Relaxed structures: amorphous Si92H8 at 2.414 g/cm³

A learned potential made each cell by melting and quenching, and DFT then relaxed it at 0 K.

A cell of the glass, at a fixed density (H8Si96), relaxed in r2SCAN+rVV10:
104
Lattice="12.2985 0 0 0 12.2985 0 0 0 12.2985" pbc="T T T"
Si 3.902 1.03 0.318
Si 6.978 4.165 0.452
Si 4.542 9.4 0.528
Si 11.905 7.712 0.678
Si 0.954 11.557 0.874
Si 9.076 5.017 0.991
Si 10.592 9.508 1.168
Si 7.556 11.802 1.244
Si 9.581 0.669 1.265
Si 0.528 2.886 1.267
H 9.815 3.754 1.316
Si 2.852 8.038 1.314
Si 2.002 1.156 1.599
Si 1.92 4.727 1.64
Si 5.732 0.928 1.838
Si 8.65 8.416 1.818
Si 11.268 11.542 2.022
Si 4.762 6.716 2.116
Si 0.527 6.504 2.367
Si 1.999 10.012 2.434
Si 6.966 2.89 2.452
Si 5.41 9.02 2.611
Si 7.418 10.078 2.82
Si 8.633 6.304 2.853
Si 9.301 2.162 2.998
Si 11.562 2.954 3.216
Si 3.682 4.868 3.174
H 10.557 9.072 3.502
Si 4.522 0.079 3.743
Si 2.214 0.697 3.833
Si 6.544 6.251 3.805
Si 1.534 8.061 3.766
Si 3.836 10.152 3.846
Si 0.519 11.304 3.779
Si 11.799 5.15 3.889
Si 5.708 4.049 4.041
Si 3.082 6.551 4.632
Si 9.766 5.617 4.802
Si 0.684 2.023 4.9
Si 10.182 9.384 4.914
Si 9.467 1.261 5.133
Si 7.944 9.993 5.075
Si 1.122 5.57 5.537
Si 6.746 7.855 5.532
Si 5.526 0.578 5.755
Si 11.886 10.665 5.794
Si 9.553 3.54 5.969
Si 1.041 8.899 6.049
Si 5.544 2.918 6.06
Si 10.235 7.438 6.132
Si 7.755 12.2 6.074
Si 11.529 0.627 6.157
Si 4.539 7.536 6.17
Si 3.29 9.55 6.306
Si 1.444 3.542 6.496
H 2.181 1.176 6.913
Si 0.128 6.945 7.125
Si 7.595 3.262 7.215
Si 4.272 11.508 7.196
Si 3.71 3.697 7.31
Si 8.254 7.727 7.291
Si 11.499 3.583 7.432
Si 8 10.08 7.828
Si 4.28 6.023 7.938
H 1.387 11.539 7.965
Si 2.425 0.325 8.129
Si 7.896 1.145 8.103
H 11.007 8.873 8.179
Si 11.701 1.462 8.349
Si 5.803 10.298 8.431
Si 2.122 6.728 8.508
Si 11.13 5.528 8.582
Si 2.894 8.902 8.665
Si 8.881 6.131 8.833
Si 5.097 8.209 9.101
Si 4.524 2.787 9.293
Si 7.554 4.356 9.255
Si 9.79 0.763 9.399
Si 10.716 9.086 9.63
Si 5.39 4.945 9.72
Si 9.262 10.856 9.692
Si 6.29 1.35 9.771
Si 1.176 1.448 10.022
H 12.034 9.113 10.315
Si 5.812 11.479 10.373
Si 2.131 10.018 10.522
Si 9.299 7.516 10.57
Si 11.953 4.97 10.666
Si 1.731 6.028 10.656
H 11.463 11.449 10.716
Si 0.62 11.685 10.912
Si 3.089 2.535 11.031
Si 7.695 2.809 11.018
Si 11.919 2.764 11.395
Si 5.539 7.872 11.356
Si 9.769 1.813 11.499
Si 7.679 10.71 11.46
Si 3.893 11.217 11.601
Si 1.517 8.072 11.747
Si 3.111 4.704 11.938
Si 7.69 8.425 11.937
Si 10.523 6.2 11.956
Si 5.228 5.664 12.132
H 10.277 9.931 12.051

A cell of the glass, at a fixed density (H8Si95), relaxed in r2SCAN+rVV10:
103
Lattice="12.2558 0 0 0 12.2558 0 0 0 12.2558" pbc="T T T"
Si 4.38 11.819 0.091
Si 2.293 10.827 0.218
Si 3.392 5.059 0.349
Si 4.291 7.278 0.424
H 5.425 2.687 0.583
Si 1.083 5.202 0.616
Si 8.062 11.439 0.574
Si 0.177 3.064 0.917
Si 10.273 3.903 1.048
H 5.213 12.14 1.261
Si 8.398 2.648 1.607
Si 6.387 5.491 1.591
H 3.385 0.976 1.656
Si 6.974 9.736 1.682
Si 10.628 9.417 1.951
Si 4.481 3.979 2.118
Si 8.501 6.52 2.098
Si 11.075 11.765 2.087
Si 8.972 0.473 2.322
Si 0.233 6.284 2.423
Si 1.797 10.138 2.36
Si 3.373 1.995 2.756
Si 10.373 5.398 2.839
Si 4.838 7.159 2.786
Si 1.004 2.042 2.857
Si 0.211 8.515 3.016
Si 8.604 8.705 3.041
H 5.281 12.021 3.21
Si 3.717 9.193 3.26
Si 0.812 12.013 3.317
Si 5.55 10.56 3.354
Si 7.765 3.486 3.714
Si 3.741 5.353 3.802
Si 1.477 5.51 4.211
Si 6.822 7.467 4.227
Si 8.372 0.426 4.569
Si 11.71 2.482 4.644
Si 9.908 3.95 4.578
Si 4.303 1.406 4.848
Si 6.646 1.937 5.048
Si 7.101 5.307 4.978
Si 0.893 7.583 5.13
Si 3.034 8.324 5.287
Si 9.503 9.108 5.283
Si 5.976 10.365 5.643
Si 0.912 11.429 5.56
Si 10.426 0.79 5.708
Si 0.955 3.853 5.721
Si 4.934 4.998 5.756
Si 11.04 10.732 5.985
Si 8.134 10.878 5.96
Si 2.658 2.377 6.238
Si 2.747 10.317 6.274
Si 9.012 5.217 6.356
Si 6.34 8.258 6.436
Si 4.432 11.872 6.382
Si 4.412 7.053 6.624
Si 9.91 7.304 6.826
Si 1.244 0.771 7.236
Si 12.194 7.106 7.204
Si 7.281 2.06 7.306
Si 4.011 3.722 7.466
Si 0.579 4.891 7.825
Si 11.335 1.389 7.854
Si 8.042 12.135 7.935
Si 8.054 4.116 8.178
Si 10.705 10.004 8.244
Si 2.354 9.786 8.455
Si 5.39 2.318 8.585
Si 7.293 7.932 8.597
Si 4.44 0.239 8.685
Si 0.331 8.775 8.808
Si 2.642 4.935 8.905
Si 4.223 6.576 8.887
Si 9.549 8.068 8.991
Si 2.177 11.976 9.114
Si 11.787 3.302 9.205
Si 9.995 12.069 9.179
Si 6.503 5.744 9.25
Si 6.427 11.575 9.525
Si 3.877 8.683 9.789
H 5.903 2.847 9.886
Si 9.581 3.59 9.902
Si 6.112 9.32 10.045
H 4.017 2.638 10.617
Si 2.955 3.653 10.798
Si 0.127 5.636 10.798
Si 9.539 1.442 10.907
Si 0.35 7.928 10.987
Si 1.092 0.131 11.14
Si 0.96 2.48 11.056
Si 7.315 0.677 11.247
Si 9.758 10.703 11.297
Si 10.127 5.258 11.39
H 4.232 0.792 11.521
Si 6.937 5.075 11.552
H 5.167 10.82 11.572
Si 2.539 8.638 11.701
Si 11.187 0.083 12.028
Si 10.522 8.626 11.953
Si 6.773 2.745 12.149
Si 8.705 7.018 12.077
Si 6.467 8.24 12.13

A cell of the glass, at a fixed density (H8Si95), relaxed in r2SCAN+rVV10:
103
Lattice="12.2558 0 0 0 12.2558 0 0 0 12.2558" pbc="T T T"
Si 4.544 0.878 0.021
Si 8.302 1.038 0.133
Si 10.094 11.84 0.182
Si 8.923 3.227 0.395
Si 6.656 3.743 0.402
Si 11.86 8.751 0.625
Si 3.427 11.196 0.609
Si 7.554 7.209 0.762
Si 6.56 9.323 0.99
Si 2.797 7.457 1.15
Si 5.925 5.709 1.359
Si 1.174 3.771 1.469
Si 1.492 12.079 1.469
Si 5.252 2.345 1.614
Si 11.324 6.746 1.654
Si 4.272 9.323 1.81
Si 1.184 6.026 2.235
Si 0.574 10.118 2.174
Si 3.222 3.112 2.374
Si 9.592 11.522 2.442
Si 8.406 1.232 2.542
Si 9.157 6.845 2.528
Si 9.724 3.153 2.584
Si 7.761 10.144 2.848
H 4.045 0.152 2.897
Si 2.791 0.96 3.01
Si 11.979 2.829 3.234
Si 6.289 1.308 3.462
Si 5.371 5.781 3.661
Si 8.933 4.929 3.83
Si 11.397 11.002 3.766
H 12.077 8.244 3.991
Si 1.203 8.898 4.004
Si 3.563 4.457 4.213
Si 8.83 8.497 4.18
Si 4.392 9.821 4.152
Si 6.229 11.325 4.154
Si 12.098 0.843 4.477
Si 1.6 5.574 4.453
Si 5.186 7.723 4.956
Si 2.051 0.64 5.1
Si 6.959 4.723 5.051
H 10.994 6.788 5.113
Si 2.307 10.603 5.107
Si 0.122 4.06 5.308
Si 6.284 2.551 5.419
Si 10.515 5.403 5.447
Si 10.63 9.506 5.371
Si 1.735 7.428 5.745
Si 7.325 7.92 5.886
H 9.303 3.207 6.042
Si 4.2 3.242 6.057
Si 7.326 11.565 6.215
Si 9.614 11.252 6.488
H 4.615 12.092 6.468
Si 11.045 0.811 6.565
Si 11.995 8.163 6.768
Si 3.771 7.328 6.855
Si 2.561 1.895 7.04
Si 7.348 5.923 7.101
Si 7.233 1.416 7.21
Si 9.383 2.275 7.223
H 4.427 4.261 7.195
Si 1.853 10.842 7.336
Si 1.32 3.83 7.437
Si 6.899 9.625 7.37
Si 9.591 5.481 7.563
Si 4.007 11.479 7.703
Si 4.696 9.282 7.885
Si 0.694 0.54 7.958
Si 2.951 5.437 8.288
Si 10.856 7.125 8.505
Si 0.937 9.102 8.475
Si 9.722 11.298 8.79
Si 3.852 1.221 8.904
Si 10.06 3.668 8.942
Si 6.091 1.824 9.198
H 9.627 0.455 9.308
Si 6.261 6.026 9.278
Si 0.092 3.666 9.423
Si 8.01 9.866 9.359
Si 2.022 7.352 9.674
Si 11.643 10.34 9.697
Si 0.154 5.949 9.894
Si 9.397 8.193 10.019
Si 4.572 9.521 10.166
Si 0.903 11.99 10.186
Si 6 3.907 10.321
Si 4.445 7.23 10.31
Si 3.693 4.283 10.484
Si 7.996 6.543 10.784
Si 2.985 2.06 10.919
Si 9.343 4.633 10.921
Si 2.566 10.445 10.901
Si 6.477 0.454 11.067
Si 6.53 10.378 11.081
H 10.413 7.224 11.402
Si 10.352 9.723 11.511
Si 0.8 2.705 11.554
Si 1.581 8.487 11.715
Si 11.09 5.911 11.774
Si 12.224 0.608 12.116
Si 4.07 5.939 12.196

A cell of the glass, at a fixed density (H10Si100), relaxed in r2SCAN+rVV10:
110
Lattice="12.4695 0 0 0 12.4695 0 0 0 12.4695" pbc="T T T"
H 0.633 0.986 0.075
Si 4.988 6.387 0.245
Si 11.157 7.493 0.298
Si 5.328 4.136 0.417
Si 8.907 4.098 0.405
Si 2.656 6.601 0.355
Si 10.944 2.811 0.519
Si 9.005 6.53 0.458
Si 11.505 9.855 0.535
Si 6.187 9.782 0.697
Si 1.304 10.432 0.743
Si 3.629 1.044 0.86
Si 3.286 3.331 1.176
Si 9.42 10.612 1.262
Si 8.16 0.085 1.731
Si 7.087 3.479 1.739
H 0.134 5.159 1.699
H 6.91 1.991 1.813
Si 5.707 7.824 1.859
Si 11.854 6.367 2.172
Si 6.17 11.316 2.442
H 0.552 12.256 2.371
Si 2.675 6.682 2.647
Si 8.586 7.059 2.65
Si 11.843 2.741 2.702
Si 2.43 10.464 2.75
Si 4.036 12.291 2.838
Si 3.834 8.619 2.927
Si 9.056 9.279 3.086
Si 2.951 4.447 3.205
Si 0.033 0.669 3.457
Si 8.946 1.169 3.643
Si 10.141 5.688 3.624
Si 6.565 6.544 3.581
Si 9.833 3.332 3.713
Si 0.758 7.399 3.655
Si 6.693 4.246 3.896
Si 0.858 3.878 4.063
Si 0.612 9.663 4.064
Si 7.128 9.994 4.145
H 6.146 1.721 4.266
Si 10.762 9.981 4.448
Si 4.581 3.526 4.55
Si 10.645 12.321 4.607
Si 3.837 1.3 4.685
Si 1.536 1.768 4.88
Si 7.229 1.276 5.181
Si 6.356 8.075 5.242
Si 4.193 8.741 5.157
Si 0.395 5.843 5.308
H 4.17 10.214 5.428
Si 8.522 4.091 5.487
Si 6.777 11.589 5.73
Si 9.135 6.32 5.776
Si 1.278 9.715 6.275
Si 4.65 12.344 6.396
Si 2.314 5.643 6.582
Si 2.671 7.907 6.619
Si 10.47 8.948 6.569
H 12.068 3.012 6.729
Si 4.23 4.318 6.689
Si 2.45 11.63 6.651
Si 11.207 0.141 6.887
Si 0.929 0.918 6.896
Si 7.934 2.52 7.074
Si 11.618 6.971 7.061
H 5.629 10.102 7.167
Si 7.152 7.49 7.309
Si 11.934 10.488 7.503
Si 10.135 5.283 7.648
Si 7.803 11.515 7.786
Si 5.924 5.486 7.872
Si 11.82 3.734 8.018
Si 8.637 9.301 7.992
Si 9.281 0.845 8.073
Si 5.668 9.082 8.261
Si 5.723 12.388 8.522
Si 3.645 2.93 8.563
Si 1.249 5.111 8.557
Si 3.546 8.346 8.651
Si 1.746 1.67 8.899
Si 6.897 3.612 8.918
Si 0.254 7.088 9.126
Si 4.465 6.37 9.418
H 6.382 9.705 9.413
Si 0.482 10.668 9.55
Si 5.437 1.952 9.589
Si 9.475 5.701 9.811
Si 12.245 2.446 9.907
Si 1.649 8.72 9.879
Si 3.009 4.641 9.979
Si 2.209 12.176 10.019
Si 9.232 9.473 10.258
Si 4.45 11.452 10.276
Si 9.034 1.451 10.354
Si 8.549 3.726 10.562
Si 11.498 6.199 10.862
Si 8.222 7.377 10.896
Si 5.831 7.491 10.892
Si 11.146 10.883 10.974
Si 11.03 0.914 11.319
H 5.535 3.671 11.476
Si 4.61 9.458 11.519
Si 5.232 0.779 11.61
Si 12.302 4.098 11.573
Si 7.54 0.399 11.901
Si 7.963 10.55 11.862
Si 2.422 8.764 12.032
Si 2.044 4.483 12.066
Si 1.782 0.06 12.284

A cell of the glass, at a fixed density (H8Si97), relaxed in r2SCAN+rVV10:
105
Lattice="12.3409 0 0 0 12.3409 0 0 0 12.3409" pbc="T T T"
Si 4.255 6.443 0.139
Si 0.294 8.66 0.229
Si 11.091 4.818 0.271
Si 1.87 11.847 0.254
Si 2.006 3.361 0.366
Si 8.623 7.852 0.398
Si 2.191 5.678 0.741
Si 7.262 4.47 0.838
Si 4.879 8.655 0.784
Si 7.301 0.929 0.923
Si 11.282 1 1.033
Si 3.853 10.878 1.096
Si 12.273 3.036 1.226
Si 3.929 2.686 1.474
Si 5.106 4.782 1.586
Si 5.107 0.606 1.727
Si 9.253 1.542 2.064
Si 0.53 11.93 2.209
Si 9.482 10.771 2.25
Si 10.426 5.503 2.357
Si 8.866 3.761 2.481
Si 0.213 9.581 2.485
Si 8.74 7.033 2.59
Si 2.045 6.431 2.883
Si 5.6 8.88 2.971
Si 7.302 10.431 2.966
Si 3.705 10.143 3.286
Si 2.565 2.601 3.365
Si 0.334 3.311 3.484
Si 4.149 5.661 3.526
Si 2.02 8.628 3.601
Si 0.015 5.583 3.686
Si 8.977 8.954 3.776
Si 9.428 0.154 3.866
Si 1.797 0.533 4.126
Si 5.391 0.568 4.052
Si 7.521 6.003 4.34
Si 11.186 9.015 4.339
Si 7.78 3.71 4.524
Si 5.555 7.174 4.502
Si 7.358 11.917 4.747
Si 3.793 3.848 4.827
Si 5.763 2.628 4.975
Si 3.645 11.662 4.975
Si 0.212 1.853 5.285
Si 11.8 6.956 5.452
Si 10.815 0.415 5.687
Si 1.477 8.043 5.852
Si 8.365 8.783 6.013
Si 11.327 10.553 6.158
Si 8.622 6.558 6.321
Si 6.816 10.468 6.436
Si 9.141 3.467 6.462
Si 2.541 4.568 6.604
Si 4.537 10.095 6.569
Si 5.008 7.652 6.691
H 2.044 10.953 6.747
Si 0.375 3.696 6.783
Si 10.707 5.291 6.795
Si 9.186 1.218 7.074
Si 2.933 6.789 7.095
Si 1.008 9.944 7.077
Si 5.893 2.326 7.258
Si 6.783 6.185 7.626
H 0.483 12.232 7.587
Si 9.809 9.58 7.689
H 2.923 1.882 7.753
Si 3.8 3.106 7.824
Si 7.392 3.905 7.985
Si 7.776 10.353 8.518
Si 4.143 11.377 8.458
H 2.699 12.276 8.479
Si 1.119 0.469 8.806
Si 5.706 0.708 8.884
Si 0.425 2.657 8.884
Si 11.037 5.99 9.007
Si 10.882 8.324 9.343
Si 0.539 9.581 9.339
Si 9.514 1.148 9.388
Si 2.674 7.023 9.392
H 11.386 2.632 9.471
Si 6.593 6.745 9.823
Si 7.649 12.195 9.786
Si 6.329 9.034 9.883
Si 8.465 3.133 9.973
Si 3.883 3.735 9.989
Si 0.81 5.811 9.96
Si 4.505 5.918 10.268
Si 4.192 10.096 10.341
Si 1.659 3.718 10.473
Si 0.541 11.528 10.624
Si 9.798 4.875 10.672
Si 5.043 1.942 10.756
Si 2.196 8.843 10.767
Si 10.928 0.315 11.167
H 4.562 11.129 11.381
H 4.265 0.973 11.578
Si 7.992 6.01 11.552
Si 10.473 8.839 11.621
Si 7.017 2.646 11.752
Si 7.55 11.435 11.949
Si 0.319 6.421 12.109
Si 6.877 9.259 12.134
Si 9.782 10.93 12.186
H 2.263 0.93 12.29

A cell of the glass, at a fixed density (H8Si96), relaxed in r2SCAN+rVV10:
104
Lattice="12.2985 0 0 0 12.2985 0 0 0 12.2985" pbc="T T T"
Si 8.725 5.093 0.115
Si 1.586 1.844 0.248
Si 7.683 10.674 0.192
Si 4.271 0.12 0.261
Si 4.831 4.049 0.307
Si 4.904 8.635 0.304
Si 0.119 5.537 0.519
Si 2.131 11.968 0.858
Si 8.378 7.083 1.129
Si 11.814 2.208 1.159
H 2.534 2.711 1.216
Si 8.17 1.868 1.37
Si 11.078 0.12 1.768
Si 8.999 3.922 2.047
Si 12.075 8.793 1.972
Si 6.353 7.791 2.107
Si 6.161 2.555 2.193
Si 11.305 4.163 2.153
Si 1.91 5.966 2.219
Si 3.921 4.714 2.331
Si 4.633 0.897 2.368
Si 7.577 11.028 2.544
Si 9.948 7.941 2.618
Si 9.082 0.421 2.836
Si 3.103 2.589 2.849
Si 12.205 10.857 3
Si 1.828 8.15 3.06
Si 2.103 11.534 3.141
H 1.739 2.572 3.44
Si 5.548 6.024 3.393
Si 7.953 8.979 3.486
Si 3.648 9.82 3.473
Si 7.459 4.736 3.615
Si 5.46 11.428 3.558
Si 0.272 5.216 3.705
Si 10.83 6.621 4.278
Si 6.801 2.689 4.441
H 3.664 2.651 4.74
Si 8.879 1.551 4.842
H 0.616 4.148 4.91
Si 8.97 5.516 5.098
Si 1.475 0.204 5.18
H 1.255 1.671 5.19
Si 11.783 11.234 5.276
Si 1.639 8.17 5.401
Si 4.996 6.417 5.63
Si 4.872 2.376 5.663
Si 9.824 3.463 5.725
Si 5.241 0.052 5.794
Si 7.521 9.138 5.795
Si 3.471 9.526 5.782
H 2.212 4.882 5.966
Si 2.72 6.281 6.098
Si 9.956 0.02 6.268
Si 12.051 3.802 6.262
H 5.71 5.338 6.388
Si 10.819 7.58 6.357
Si 12.243 9.336 6.539
Si 8.555 7.24 6.59
Si 5.41 8.522 6.563
Si 3.154 11.663 6.559
Si 8.428 10.847 7.141
H 1.271 1.177 7.415
Si 11.601 5.691 7.499
Si 6.672 12.279 7.709
Si 0.416 2.301 7.899
Si 9.088 2.991 7.912
Si 4.716 3.181 7.867
Si 10.628 1.251 8.184
Si 6.891 2.269 8.254
Si 2.709 6.727 8.335
Si 8.349 6.59 8.75
Si 12.084 9.88 8.784
Si 3.293 12.042 8.839
Si 9.898 4.916 8.896
Si 5.345 8.964 8.876
Si 4.372 5.253 8.981
Si 9.703 10.338 9.033
Si 0.697 6.089 9.245
Si 5.385 11.194 9.348
Si 3.45 1.966 9.407
Si 3.133 8.631 9.554
Si 1.772 10.571 9.718
Si 6.398 5.938 9.766
Si 9.565 8.187 9.944
Si 1.323 2.492 10.128
Si 11.884 7.937 10.109
Si 11.778 0.985 10.234
Si 6.822 2.286 10.537
Si 6.208 7.944 10.791
Si 1.234 4.63 10.981
Si 9.181 11.581 10.969
Si 10.613 4.969 11.117
Si 3.448 5.277 11.162
Si 4.67 2.033 11.386
Si 10.712 2.671 11.425
Si 6.81 4.433 11.421
Si 8.719 1.5 11.459
Si 3.007 7.569 11.699
Si 8.221 8.564 11.741
Si 5.535 10.765 11.705
Si 0.958 10.421 11.891
Si 11.285 11.629 11.868
Si 0.679 8.058 12.199
